Relaxed crystal structures

La5Mo2O12 (C2/m), relaxed in r2SCAN+rVV10:
{"group": "C2/m", "cell": {"a": 12.927, "b": 5.88, "c": 7.965, "beta": 107.93}, "sites": [["La", "2a", 0, 0, 0], ["La", "4i", 0.3118, 0, 0.144], ["La", "4i", 0.315, 0, 0.6716], ["Mo", "4h", 0, 0.214, 0.5], ["O", "4i", 0.002, 0, 0.6954], ["O", "4i", 0.4997, 0, 0.3328], ["O", "8j", 0.1551, 0.2495, 0.5748], ["O", "8j", 0.1571, 0.2512, 0.08]]}

La2Ir2Sn (C2/c), relaxed in r2SCAN+rVV10:
{"group": "C2/c", "cell": {"a": 10.187, "b": 5.758, "c": 8.221, "beta": 103.88}, "sites": [["La", "8f", 0.1463, 0.1597, 0.1479], ["Ir", "8f", 0.1404, 0.365, 0.4954], ["Sn", "4e", 0, 0.653, 0.25]]}

La2Ir2Sn (P4/mbm), relaxed in r2SCAN+rVV10:
{"group": "P4/mbm", "cell": {"a": 7.551, "c": 4.111}, "sites": [["La", "4h", 0.1817, 0.6817, 0.5], ["Ir", "4g", 0.3767, 0.8767, 0], ["Sn", "2a", 0, 0, 0]]}

La4Pd3Sn (Pmm2), relaxed in r2SCAN+rVV10:
{"group": "Pmm2", "cell": {"a": 4.192, "b": 4.617, "c": 11.148}, "sites": [["La", "1a", 0, 0, 0], ["La", "1b", 0, 0.5, 0.2956], ["La", "1c", 0.5, 0, 0.511], ["La", "1d", 0.5, 0.5, 0.7679], ["Pd", "1a", 0, 0, 0.725], ["Pd", "1b", 0, 0.5, 0.5614], ["Pd", "1c", 0.5, 0, 0.2359], ["Sn", "1d", 0.5, 0.5, 0.069]]}

La3O3Se (R-3), relaxed in r2SCAN+rVV10:
{"group": "R-3", "cell": {"a": 7.03, "c": 21.297}, "sites": [["La", "18f", -0.0002, 0.3307, 0.4045], ["O", "18f", -0.0003, 0.3329, 0.2913], ["Se", "6c", 0, 0, 0.1667]]}

La3O3Se (C2/m), relaxed in r2SCAN+rVV10:
{"group": "C2/m", "cell": {"a": 13.705, "b": 3.999, "c": 12.135, "beta": 117.4}, "sites": [["La", "4i", 0.382, 0, 0.0528], ["La", "4i", 0.8461, 0, 0.2963], ["La", "4i", 0.6202, 0, 0.4063], ["O", "4i", 0.8087, 0, 0.0837], ["O", "4i", 0.4282, 0, 0.2654], ["O", "4i", 0.1875, 0, 0.5295], ["Se", "4i", 0.1207, 0, 0.1833]]}
